Relaxed structures: Pt3Cu on amorphous ZrO2

The learned potential PET-MAD made the oxide and the electrode by melting and quenching. DFT then relaxed the atoms toward forces of 0.1 eV/Å.

A periodic stack of oxide and electrode (Cu21O84Pt64Zr42), relaxed in r2SCAN:
211
Lattice="10.5 0 0 0 10.5 0 0 0 26.7036" pbc="T T T"
O 8.482 1.139 0.023
O 6.43 5.523 0.044
O 2.861 7.313 0.011
Zr 0.927 6.283 0.331
O 2.989 0.192 0.501
Zr 9.227 9.569 0.748
O 7.888 7.826 0.873
Zr 9.77 2.654 1.021
Zr 6.658 1.376 1.124
O 0.138 0.703 1.177
O 0.37 4.47 1.164
O 0.1 8.007 1.237
O 5.14 2.904 1.33
O 5.005 8.312 1.435
O 7.825 3.126 1.597
O 7.52 10.114 1.811
O 2.582 2.363 1.851
O 4.571 5.663 1.892
Zr 6.456 4.718 1.963
Zr 1.841 0.317 2.267
O 1.864 6.247 2.259
O 2.408 8.879 2.438
Zr 6.8 8.265 2.46
Zr 3.693 7.377 2.75
O 10.243 2.801 3.036
O 7.309 6.212 2.974
O 5.714 1.064 3.06
Zr 1.08 4.436 3.191
Zr 4.162 2.604 3.308
Zr 0.639 7.827 3.289
O 10.213 5.936 3.607
O 8.726 8.315 3.582
O 0.368 9.865 3.578
O 5.785 3.967 3.779
O 2.854 0.961 3.963
O 5.244 8.007 4.016
O 2.922 4.09 4.103
O 8.37 0.93 4.191
O 2.283 7.299 4.539
Zr 8.605 6.486 4.71
Zr 9.419 2.639 4.945
Zr 6.4 0.812 4.967
Zr 9.444 9.899 5.08
O 0.61 3.882 5.165
O 8.363 4.467 5.176
O 4.747 2.139 5.3
O 10.219 7.826 5.579
O 7.352 9.4 5.558
O 6.659 6.326 5.671
O 10.37 1.117 5.841
Zr 6.144 4.215 5.753
Zr 3.112 0.678 5.935
O 7.233 2.387 5.96
Zr 5.653 8.018 6.024
O 4.929 10.132 6.017
Zr 2.466 4.144 6.213
O 1.893 9.707 6.305
O 4.4 4.644 6.505
Zr 1.968 7.721 6.51
O 2.272 2.262 6.829
O 3.925 7.621 6.789
O 1.63 5.723 7.147
Pt 8.634 4.789 7.331
Cu 9.434 7.293 7.367
Pt 8.175 9.717 7.615
Cu 0.467 1.744 7.675
Pt 8.277 1.896 7.702
Cu 5.545 10.138 7.842
Pt 1.721 5.768 9.246
Pt 6.925 5.74 9.341
Pt 4.344 5.77 9.332
Pt 6.706 8.344 9.435
Pt 1.604 8.393 9.437
Cu 4.162 8.403 9.412
Pt 4.249 3.145 9.543
Pt 9.561 5.765 9.474
Pt 9.451 0.487 9.624
Pt 1.65 3.105 9.581
Pt 6.848 3.14 9.644
Pt 9.449 8.374 9.599
Pt 1.579 0.489 9.681
Pt 4.139 0.53 9.675
Pt 9.515 3.151 9.655
Pt 6.805 0.512 9.772
Pt 2.929 6.911 11.458
Pt 5.566 6.883 11.463
Pt 2.963 4.252 11.612
Cu 5.541 4.343 11.599
Pt 0.326 6.913 11.6
Pt 5.453 1.774 11.727
Pt 0.297 4.298 11.688
Pt 8.108 4.3 11.743
Pt 8.173 6.988 11.652
Pt 2.881 9.56 11.661
Pt 5.524 9.551 11.693
Pt 0.189 1.664 11.766
Cu 2.815 1.676 11.784
Cu 8.094 1.721 11.801
Pt 0.239 9.545 11.751
Pt 8.133 9.671 11.872
Pt 4.222 5.573 13.632
Pt 6.851 5.646 13.715
Cu 1.632 8.086 13.715
Pt 4.216 8.191 13.66
Cu 6.906 8.265 13.683
Pt 1.366 0.203 13.846
Pt 4.132 0.289 13.793
Cu 6.713 0.331 13.758
Pt 4.083 2.93 13.802
Pt 6.721 2.905 13.788
Pt 1.627 5.504 13.753
Pt 9.479 5.46 13.829
Pt 9.527 8.122 13.802
Pt 9.351 2.714 13.881
Pt 1.478 2.858 13.909
Cu 9.225 0.151 14.056
Pt 5.609 7.084 15.603
Cu 2.969 9.332 15.55
Pt 8.036 4.189 15.785
Pt 5.291 4.298 15.803
Cu 3.104 6.597 15.811
Cu 6.523 9.495 15.795
Pt 5.056 1.523 15.942
Pt 7.712 1.457 15.935
Pt 0.468 6.629 15.862
Pt 0.372 9.263 15.858
Cu 10.321 1.362 16.02
Cu 2.763 4.068 16.009
Pt 2.312 1.419 16.051
Pt 0.255 3.935 16.054
Pt 8.279 7.536 16.073
Pt 8.792 9.995 17.32
Pt 6.732 5.746 17.62
Cu 9.193 2.915 17.747
Pt 2.199 8.052 17.699
Pt 9.288 5.487 17.787
Pt 3.571 10.345 17.816
Pt 4.847 8.033 17.933
Pt 6.17 0.048 18.026
Pt 3.863 2.534 18.037
Pt 6.605 3.009 17.98
Pt 4.124 5.261 17.975
Cu 0.827 10.492 17.977
Pt 1.393 5.453 18.082
Cu 10.143 7.899 18.079
Cu 7.427 8.116 18.414
Cu 8.227 1.159 18.998
O 0.778 0.507 19.853
O 2.8 2.499 19.957
O 6.343 3.793 20.124
O 4.236 5.253 20.109
O 10.34 7.652 20.07
Zr 2.876 0.314 20.299
O 1.503 5.128 20.255
O 6.994 8.078 20.315
Zr 6.188 6.15 20.437
Zr 2.916 6.874 20.418
O 7.636 1.35 20.792
Zr 10.043 5.775 20.756
Zr 4.627 3.045 20.893
O 10.003 3.53 20.851
O 8.118 5.363 20.88
O 2.225 8.979 20.861
Zr 0.105 9.425 20.882
Zr 6.61 10.017 20.886
O 4.729 0.938 20.957
O 4.665 7.524 21.236
Zr 7.995 3.245 21.272
Zr 1.423 3.13 21.421
O 8.671 9.683 21.59
O 1.842 1.147 22.183
O 3.286 3.67 22.33
O 2.302 6.526 22.256
O 6.031 5.739 22.458
O 6 2.784 22.58
O 5.735 9.637 22.649
O 10.147 6.277 22.758
O 0.346 9.016 22.916
O 8.621 3.393 23.23
Zr 5.351 7.656 23.232
O 0.895 3.774 23.307
Zr 8.801 9.447 23.614
Zr 1.573 7.531 23.724
O 7.449 7.922 23.801
O 7.478 0.44 24.012
Zr 6.114 4.281 24.04
O 3.514 8.088 23.985
Zr 1.636 0.52 24.141
Zr 5.537 1.149 24.148
O 10.093 0.656 24.185
Zr 2.694 4.073 24.341
Zr 9.812 4.968 24.278
O 3.767 0.184 24.467
O 4.46 5.438 24.482
O 7.762 5.369 24.547
O 4.415 2.839 24.723
Zr 8.669 1.995 24.758
O 1.398 5.797 24.934
O 6.8 2.672 25.172
O 1.694 9.248 25.184
O 2.01 2.19 25.251
O 5.46 7.775 25.516
O 9.005 8.938 25.611
Zr 7.668 7.086 25.704
O 9.783 3.365 25.762
O 9.66 6.317 25.899
Zr 3.697 9.123 25.954
O 5.405 0.766 26.334
O 3.143 4.35 26.445
Zr 4.425 5.999 26.511
Zr 3.593 2.159 26.683

A periodic stack of oxide and electrode (Cu21O84Pt64Zr42), relaxed in r2SCAN:
211
Lattice="10.5 0 0 0 10.5 0 0 0 26.4653" pbc="T T T"
Zr 3.898 0.232 0.003
O 5.418 6.955 0.046
Zr 7.064 0.708 0.138
O 8.204 6.894 0.061
Zr 1.79 3.316 0.438
Zr 6.653 5.569 0.724
Zr 8.933 3.135 0.836
O 2.561 1.475 0.92
O 2.878 6.716 1.124
O 10.498 2.004 1.325
O 0.143 4.523 1.299
O 7.279 2.252 1.534
Zr 1.752 8.455 1.478
Zr 8.898 8.576 1.453
O 5.099 1.044 1.566
O 10.359 6.998 1.731
O 8.21 0.031 1.992
O 8.123 4.768 2.072
O 2.976 3.779 2.168
O 0.145 9.544 2.207
O 3.147 9.793 2.215
O 5.46 5.182 2.39
O 7.515 7.678 2.544
Zr 3.628 1.845 2.7
Zr 3.348 5.755 2.924
Zr 10.238 0.872 2.997
Zr 9.974 5.499 3.105
Zr 6.967 0.969 3.374
O 2.157 7.681 3.417
O 1.635 1.496 3.523
O 5.707 9.81 3.624
O 8.769 2.16 3.703
O 5.527 2.608 3.667
Zr 6.679 4.4 3.801
O 4.647 7.253 3.814
O 1.282 5.261 3.956
Zr 3.765 9.153 4.081
Zr 6.806 8.252 4.337
O 9.71 7.053 4.42
O 8.126 9.857 4.414
O 3.863 0.824 4.629
O 8.74 4.574 4.597
O 3.709 4.888 4.713
O 6.781 6.22 4.919
O 10.353 0.518 5.118
Zr 1.119 7.593 5.261
O 2.161 9.494 5.325
Zr 1.861 1.102 5.51
O 7.062 1.544 5.516
O 5.875 4.133 5.695
Zr 5.125 2.286 5.839
O 0.488 2.985 5.757
Zr 8.977 2.691 5.852
O 3.032 2.762 5.914
Zr 1.91 4.509 5.864
Zr 4.769 6.258 5.858
O 5.047 8.357 5.93
O 2.692 6.657 6.04
Zr 8.725 6.091 6.143
Zr 8.986 9.937 6.237
O 7.886 8.097 6.252
O 0.254 5.896 6.48
O 10.454 8.645 6.55
O 8.432 4.244 7.074
O 9.134 1.223 7.347
Pt 5.068 8.867 8.022
Pt 4.856 0.956 8.273
Pt 7.433 7.559 8.27
Pt 4.928 3.558 8.387
Cu 0.617 6.465 8.384
Pt 2.594 10.177 8.393
Cu 0.335 1.283 8.522
Pt 2.726 5.01 8.519
Pt 5.051 6.23 8.506
Pt 0.234 9.082 8.57
Pt 2.585 2.339 8.736
Pt 7.254 4.679 8.85
Cu 8.588 0.408 9.027
Pt 0.44 3.924 9.225
Pt 2.789 7.582 9.161
Pt 6.843 2.165 9.604
Pt 9.166 6.071 9.908
Pt 6.364 10.096 10.052
Pt 8.629 8.752 10.441
Cu 4.492 2.116 10.711
Pt 8.817 3.451 10.726
Pt 6.725 6.969 10.668
Pt 5.424 4.631 10.816
Pt 0.144 10.297 10.843
Pt 0.631 7.676 10.902
Pt 2.749 0.146 10.968
Cu 0.938 2.14 11.002
Pt 2.682 3.927 10.999
Pt 4.456 8.506 10.981
Pt 8.417 0.94 11.591
Pt 0.218 5.075 11.754
Pt 2.732 6.407 11.81
Cu 7.547 5.056 12.323
Pt 5.009 0.285 12.444
Pt 6.512 2.668 12.383
Cu 8.995 7.089 12.361
Cu 6.916 8.894 12.41
Pt 5.246 6.595 12.772
Cu 3.057 2.09 12.864
Cu 4.25 4.173 12.993
Pt 2.644 8.84 12.956
Pt 10.043 2.787 13.078
Pt 1.072 0.588 13.172
Pt 9.266 9.409 13.403
Cu 0.675 7.136 13.544
Pt 1.814 4.32 13.648
Pt 7.164 0.569 13.999
Pt 9.368 5.197 14.12
Cu 7.392 7.091 14.191
Pt 5.206 8.845 14.321
Pt 6.125 4.803 14.475
Pt 3.138 6.693 14.496
Pt 5.114 2.166 14.614
Cu 7.92 2.969 14.663
Pt 3.225 0.281 14.784
Pt 9.737 1.061 15.07
Pt 0.965 9.274 15.107
Cu 1.525 2.362 15.303
Pt 3.732 4.255 15.624
Pt 9.567 7.437 15.65
Pt 7.503 9.153 15.738
Pt 1.113 5.597 15.814
Cu 5.493 6.922 15.921
Pt 7.823 5.423 16.348
Pt 3.438 8.587 16.308
Pt 9.805 3.578 16.352
Pt 5.478 0.135 16.524
Pt 6.09 3.342 16.79
Pt 3.549 1.861 16.958
Pt 8.039 1.544 17.062
Pt 9.675 9.671 17.267
Cu 1.994 10.328 17.343
Pt 1.153 7.839 17.437
Pt 3.268 6.197 17.488
Pt 0.233 1.538 17.648
Pt 1.792 3.762 17.649
Pt 7.796 7.493 17.934
Pt 9.944 5.881 17.956
Cu 5.188 8.328 18.023
Pt 5.832 5.731 18.101
Cu 7.248 10.066 18.301
Cu 8.119 3.895 18.4
Cu 4.169 3.864 18.518
Cu 5.74 1.58 18.616
Pt 2.343 1.553 19.295
O 0.798 5.081 19.381
O 7.713 8.714 19.627
O 4.232 9.182 19.558
Zr 9.871 8.348 19.849
O 8.601 3.642 20.243
Zr 2.575 6.261 20.194
O 5.795 2.523 20.3
O 3.628 4.503 20.342
O 1.465 8.125 20.39
Zr 5.888 8.818 20.708
Zr 2.714 9.675 20.913
Zr 10.228 4.62 21.044
O 9.513 6.638 21.05
O 9.692 9.912 21.005
Zr 4.026 2.846 21.302
O 4.118 7.109 21.276
O 2.576 1.285 21.405
Zr 7.146 3.25 21.639
O 6.799 10.355 21.667
O 1.552 5.575 21.834
O 6.795 7.333 21.784
O 4.375 9.686 22.043
O 5.739 4.499 22.446
O 0.449 3.35 22.546
Zr 8.648 10.405 22.64
O 8.647 4.558 22.712
O 8.128 1.967 22.807
O 5.369 2.074 22.823
O 1.634 9.758 22.831
Zr 5.227 6.494 22.873
Zr 8.556 6.631 22.91
O 3.078 3.265 23.142
Zr 1.728 1.383 23.38
O 9.297 8.538 23.373
Zr 5.35 0.188 23.472
O 10.25 0.893 23.669
Zr 1.893 4.89 23.741
O 2.257 7.11 23.948
Zr 9.491 2.915 24.085
O 10.328 6.317 24.084
Zr 0.753 8.366 24.085
O 7.083 9.934 24.123
O 7.002 6.562 24.152
O 4.894 8.075 24.234
O 4.024 5.425 24.264
O 3.31 0.655 24.445
Zr 4.924 3.386 24.614
O 1.003 2.84 24.93
O 5.528 1.437 25.346
Zr 6.752 8.224 25.398
O 9.216 4.349 25.61
Zr 3.547 7.051 25.617
O 8.495 1.881 25.681
O 6.312 4.214 25.842
O 1.656 5.323 25.772
O 3.521 3.392 25.897
O 0.377 8.142 26.083
Zr 10.259 6.046 26.238
O 2.826 8.949 26.151
O 8.205 9.445 26.256
O 5.619 9.618 26.4

A periodic stack of oxide and electrode (Cu21O84Pt64Zr42), relaxed in r2SCAN:
211
Lattice="10.5 0 0 0 10.5 0 0 0 26.4928" pbc="T T T"
Zr 4.577 0.661 0.048
O 2.931 2.181 0.042
O 5.535 2.513 0.044
Zr 7.706 2.214 0.098
O 9.611 3.152 0.15
Zr 3.802 4.145 0.17
O 5.624 5.453 0.197
Zr 7.378 9.191 0.16
O 1.471 8.251 0.421
O 0.757 0.813 0.53
O 8.619 0.454 0.572
O 9.378 8.686 0.813
O 8.458 5.486 1.012
O 3.065 5.922 1.098
O 3.254 10.207 1.211
O 6.15 10.48 1.263
O 1.452 3.398 1.7
O 0.359 5.803 1.653
O 7.032 7.757 1.677
Zr 5.154 6.44 1.909
O 7.532 3.009 1.969
Zr 2.266 1.467 2.09
Zr 9.73 3.969 2.075
O 4.35 8.208 2.179
Zr 9.813 10.415 2.232
O 4.356 1.535 2.344
O 4.276 4.216 2.321
Zr 2.236 8.581 2.255
Zr 8.911 7.047 2.351
O 1.243 10.336 2.777
O 9.999 1.954 2.946
Zr 2.189 5.001 2.921
Zr 5.775 2.834 3.002
Zr 5.094 10.034 3.004
O 0.004 8.299 3.085
O 8.671 5.153 3.353
O 2.373 6.947 3.568
O 5.877 6.038 3.679
O 6.366 1.006 3.821
O 8.758 10.061 3.864
O 0.422 4.304 4.017
O 3.378 9.889 3.978
O 2.258 1.994 4.106
O 8.51 7.312 4.473
O 6.105 9.012 4.564
Zr 0.193 2.341 4.893
O 5.485 3.29 4.905
O 2.907 4.848 4.906
Zr 10.155 8.749 5.135
Zr 9.378 5.345 5.227
Zr 6.424 7.063 5.24
Zr 7.358 10.425 5.269
O 0.273 0.351 5.361
Zr 2.383 0.221 5.517
O 0.3 6.745 5.698
Zr 2.555 6.846 5.708
O 9.117 3.307 5.812
O 1.727 8.769 5.76
O 7.377 5.295 5.93
Zr 3.587 3.217 5.984
O 4.511 7.268 5.95
O 3.981 1.168 6.311
O 1.648 2.451 6.381
O 8.605 9.211 6.376
O 7.17 1.404 6.574
Zr 6.872 3.376 6.611
O 4.979 3.715 7.308
Pt 0.282 5.907 7.732
Pt 7.999 6.116 7.86
Pt 5.461 7.238 7.941
Cu 9.771 3.5 8.038
Cu 7.74 8.757 8.033
Pt 2.935 5.925 8.231
Pt 3.642 0.622 8.386
Pt 1.407 2.085 8.399
Cu 7.45 0.913 8.458
Cu 5.283 4.862 8.824
Pt 3.344 8.5 8.974
Pt 7.468 3.472 9.235
Pt 5.712 9.653 9.286
Cu 3.532 3.218 9.439
Pt 9.691 1.34 9.591
Pt 1.294 4.503 9.664
Pt 1.248 10.059 9.674
Pt 9.168 7.529 9.764
Cu 9.354 5.051 9.867
Pt 5.506 1.748 10.036
Pt 1.31 7.289 10.033
Pt 6.609 6.544 10.208
Pt 8.049 9.846 10.478
Pt 3.883 6.468 10.672
Pt 1.848 1.959 10.923
Pt 3.658 10.381 10.923
Pt 5.299 4.12 11.3
Pt 7.79 1.882 11.397
Cu 5.432 8.314 11.556
Pt 10.325 9.087 11.721
Pt 7.879 4.531 11.813
Pt 10.476 3.813 11.894
Pt 2.762 4.278 11.902
Pt 10.294 6.458 11.978
Cu 7.955 7.758 12.069
Pt 10.215 1.176 12.223
Pt 5.913 0.233 12.302
Cu 3.939 1.98 12.59
Cu 1.939 0.022 12.813
Pt 6.129 6.116 13.052
Pt 3.502 6.538 13.275
Pt 6.249 2.841 13.495
Pt 3.976 9.211 13.472
Pt 1.293 8.035 13.683
Pt 8.182 0.516 13.754
Pt 1.525 2.558 13.773
Cu 8.918 3.117 13.822
Pt 1.173 5.244 13.86
Pt 8.664 5.791 13.981
Pt 6.652 8.761 14.03
Cu 9.242 8.512 14.079
Pt 3.882 4.025 14.431
Pt 0.185 0.098 14.646
Cu 5.85 0.507 14.881
Pt 3.334 0.914 14.96
Pt 5.078 7.087 15.33
Pt 6.351 4.661 15.415
Pt 10.469 6.738 15.725
Cu 2.602 6.128 15.801
Pt 2.641 8.806 15.775
Pt 7.706 2.171 15.889
Pt 10.372 2.537 15.898
Pt 7.767 7.317 15.947
Cu 8.08 9.882 16.05
Pt 8.753 4.704 16.439
Pt 5.097 2.341 16.518
Pt 2.515 2.962 16.476
Cu 1.54 0.64 16.754
Pt 0.055 9.089 16.87
Cu 4.346 4.875 17.047
Pt 4.642 10.077 17.066
Pt 0.758 4.697 17.268
Pt 9.466 0.72 17.791
Pt 4.153 7.461 17.765
Pt 6.537 5.909 17.945
Pt 6.888 0.675 17.959
Pt 6.741 8.528 18.033
Pt 7.01 3.305 18.148
Pt 1.461 7.059 18.053
Cu 2.355 9.421 18.183
Pt 9.155 7.306 18.286
Cu 3.419 1.499 18.405
Pt 0.937 2.334 18.579
Cu 2.733 4.063 18.83
Cu 9.149 4.69 18.839
O 2.273 6.201 19.859
O 4.259 4.08 20.019
O 9.831 8.39 20.007
O 2.08 9.806 20.01
O 4.399 1.117 20.087
O 10.057 1.969 20.079
Zr 4.348 6.114 20.065
O 6.316 9.452 20.147
O 7.088 3.611 20.204
Zr 4.2 9.599 20.192
Zr 0.158 10.441 20.241
O 9.684 4.708 20.691
Zr 0.45 6.534 20.77
Zr 7.877 8.43 20.83
Zr 5.382 2.677 20.904
O 6.589 6.377 21.037
O 4.453 7.825 21.172
Zr 0.253 3.056 21.656
Zr 7.845 4.85 21.705
O 8.987 10.15 21.691
O 1.078 1.076 21.831
O 1.262 4.857 22.049
O 9.092 6.898 22.008
O 1.33 7.865 21.97
O 4.043 5.612 22.313
O 3.749 10.061 22.331
O 6.376 1.138 22.503
O 3.906 2.701 22.503
O 6.275 3.812 22.52
O 9.027 2.814 22.619
Zr 5.56 6.809 22.848
O 6.927 8.568 22.781
Zr 2.675 1.169 23.068
Zr 8.552 0.901 23.291
Zr 2.691 4.649 23.511
Zr 2.351 8.323 23.534
O 7.322 5.905 23.586
Zr 5.503 9.95 23.57
O 1.544 2.819 23.77
O 4.428 8.113 23.861
Zr 8.877 7.544 23.954
Zr 5.733 2.697 24.095
O 2.341 6.485 24.443
O 1.894 10.174 24.418
O 4.365 1.054 24.465
O 0.382 8.076 24.579
O 8.779 9.555 24.604
O 10.128 1.212 24.668
O 4.349 4.147 24.711
O 7.132 1.135 24.818
O 7.357 3.646 25.105
O 9.625 6.005 25.154
O 7.394 7.535 25.432
O 5.614 9.602 25.542
Zr 0.108 9.869 25.612
O 1.811 4.461 25.705
Zr 0.868 2.549 25.82
Zr 7.517 5.519 25.802
Zr 0.96 6.431 26.075

A periodic stack of oxide and electrode (Cu21O84Pt64Zr42), relaxed in r2SCAN:
211
Lattice="10.5 0 0 0 10.5 0 0 0 26.6988" pbc="T T T"
Zr 3.537 9.405 0.036
Zr 7.246 8.871 0.057
O 6.018 4.083 0.201
O 2.506 5.871 0.241
O 8.047 0.248 0.252
Zr 7.769 5.457 0.263
O 8.633 3.326 0.398
Zr 7.01 2.081 0.466
Zr 4.545 5.827 0.572
O 10.453 1.529 1.007
O 8.517 7.451 1.116
O 0.497 4.054 1.334
O 4.166 7.853 1.262
O 10.363 9.369 1.31
O 2.664 10.441 1.432
O 5.519 1.51 1.786
O 0.513 6.897 1.881
O 3.702 4.331 1.978
O 6.385 9.191 2.041
O 8.209 4.936 2.199
Zr 1.827 5.328 2.186
O 5.901 6.153 2.19
Zr 1.032 0.414 2.411
O 7.926 1.922 2.443
Zr 9.44 3.268 2.542
Zr 4.281 2.625 2.96
Zr 9.63 8.111 2.971
O 2.382 1.897 3.138
Zr 5.109 7.874 3.137
Zr 6.844 0.332 3.214
O 2.968 6.722 3.346
O 8.76 9.99 3.581
O 10.382 1.797 3.774
O 0.845 4.356 3.816
Zr 6.956 5.27 3.791
O 0.851 9.377 3.768
O 5.931 3.521 3.921
O 8.117 7.154 4.056
O 5.227 0.977 4.368
O 8.673 4.159 4.475
O 0.237 6.953 4.503
O 3.791 9.01 4.479
Zr 2.063 7.873 4.62
O 6.398 9.174 4.583
O 5.51 6.5 4.704
Zr 1.651 2.741 4.947
O 3.643 3.108 5.026
Zr 9.525 0.507 5.235
Zr 10.013 5.279 5.394
O 7.626 1.359 5.458
O 1.002 1.021 5.843
Zr 5.603 2.55 5.818
Zr 7.727 8.099 5.939
Zr 4.963 9.865 5.926
O 9.503 9.121 6.025
O 0.696 3.996 6.348
O 2.773 6.978 6.313
O 5.758 4.516 6.416
O 8.623 6.337 6.49
O 4.358 1.118 6.722
Zr 4.691 6.297 6.675
O 5.689 8.042 6.739
Pt 7.307 0.206 7.294
Cu 9.998 9.793 7.845
Pt 1.244 1.241 7.871
Cu 0.081 3.702 8.124
Cu 2.009 7.353 8.127
Cu 9.181 6.356 8.331
Cu 9.169 1.588 8.389
Pt 5.273 4.044 8.42
Pt 8.04 4.006 8.561
Pt 3.875 1.653 8.664
Pt 8.021 8.722 9.029
Pt 3.067 5.251 9.208
Pt 6.64 6.187 9.255
Pt 4.391 7.545 9.25
Pt 2.688 9.709 9.274
Pt 5.576 9.937 9.27
Pt 6.58 1.884 9.39
Pt 0.211 8.244 9.675
Pt 1.797 2.885 9.91
Pt 0.457 5.405 9.995
Pt 0.407 0.399 10.154
Pt 9.585 3.017 10.435
Pt 8.349 0.349 10.667
Pt 4.373 3.4 10.735
Pt 8.846 6.749 10.822
Pt 2.28 7.215 10.948
Pt 6.994 4.104 11.063
Pt 6.564 8.1 11.138
Cu 4.742 1.029 11.24
Cu 4.851 6.04 11.279
Pt 4.071 9.079 11.503
Cu 2.369 0.451 11.773
Pt 2.224 4.625 11.971
Pt 0.73 2.34 12.372
Cu 9.378 4.516 12.48
Pt 6.582 10.376 12.522
Pt 8.017 2.168 12.562
Pt 0.315 6.708 12.626
Pt 10.409 10.296 12.682
Cu 8.724 8.418 12.782
Pt 7.239 6.17 12.882
Pt 3.371 2.491 13.137
Pt 5.254 4.35 13.143
Pt 1.928 8.747 13.253
Pt 3.44 6.473 13.45
Pt 5.49 8.197 13.591
Pt 4.062 0.019 13.79
Cu 5.85 1.942 14.074
Pt 0.879 4.244 14.282
Pt 8.46 0.009 14.358
Cu 1.583 0.898 14.405
Cu 9.763 2.267 14.435
Pt 7.558 4.039 14.44
Pt 9.372 5.997 14.674
Pt 3.456 4.308 15.121
Cu 5.686 6.031 15.112
Pt 7.711 7.91 15.103
Pt 1.372 6.789 15.189
Pt 0.026 9.175 15.333
Pt 3.551 8.451 15.452
Pt 6.169 10.167 15.588
Pt 3.926 1.772 15.874
Pt 7.614 1.914 16.003
Pt 9.444 3.897 16.432
Cu 10.047 1.019 16.498
Pt 1.498 2.71 16.473
Pt 5.748 3.894 16.563
Pt 1.834 10.446 16.784
Pt 3.552 6.237 16.929
Cu 9.977 7.233 16.981
Pt 5.651 7.807 17.023
Pt 7.633 5.871 17.077
Pt 1.072 5.264 17.418
Cu 1.789 7.991 17.423
Pt 4.33 9.973 17.483
Pt 8.042 8.603 17.692
Cu 3.449 3.937 17.777
Pt 5.794 1.542 17.951
Cu 10.382 9.552 18.126
Pt 8.209 0.538 18.212
Pt 3.136 1.595 18.426
Cu 5.444 5.521 18.446
Cu 10.48 3.049 18.515
Pt 7.854 3.293 18.52
Pt 9.44 5.615 19.02
O 5.332 6.754 19.965
Zr 7.053 7.813 19.958
O 0.511 9.724 20.041
O 0.521 2.696 20.279
O 2.981 1.102 20.441
O 7.313 2.476 20.477
O 7.938 6.074 20.464
O 5.865 9.666 20.459
O 0.291 6.339 20.599
O 3.072 8.044 20.675
Zr 7.533 0.415 20.755
O 5.027 4.204 20.872
O 2.536 4.61 21.078
Zr 1.044 8.162 21.107
Zr 0.818 0.944 21.187
Zr 7.07 4.329 21.182
Zr 3.978 6.135 21.335
O 8.212 8.93 21.307
Zr 4.018 9.871 21.331
Zr 0.493 4.461 21.355
Zr 3.65 2.857 21.538
O 9.368 1.01 21.79
O 8.976 4.135 22.22
O 2.076 9.858 22.254
O 4.369 1.146 22.606
O 1.748 2.214 22.564
O 5.559 6.177 22.659
O 7.036 0.443 22.799
O 6.633 3.264 22.929
O 0.165 8.517 22.931
O 2.819 6.849 22.979
O 4.687 9.011 23.074
O 0.739 5.006 23.282
Zr 8.382 2.062 23.429
O 3.748 3.734 23.418
Zr 8.655 9.021 23.36
O 8.346 7.034 23.474
Zr 9.247 5.369 23.993
Zr 2.144 8.668 24.029
Zr 5.463 0.294 24.28
Zr 5.462 7.348 24.267
O 9.218 0.333 24.351
Zr 2.657 1.97 24.414
O 9.543 3.216 24.584
Zr 5.644 3.747 24.623
Zr 2.406 5.516 24.638
O 6.814 8.974 24.563
O 3.232 10.43 24.787
O 7.404 4.925 24.894
O 1.056 6.96 24.917
O 6.97 1.907 25.065
O 4.548 2.071 25.236
O 4.512 5.462 25.167
O 3.679 7.843 25.254
O 0.956 1.373 25.405
O 1.952 3.686 25.433
O 9.164 8.64 25.651
O 1.324 9.166 25.937
O 9.656 5.641 26.064
Zr 10.089 0.007 26.193
Zr 0.155 3.11 26.26
O 6.293 6.975 26.292
O 5.399 10.027 26.282
Zr 0.081 7.496 26.664
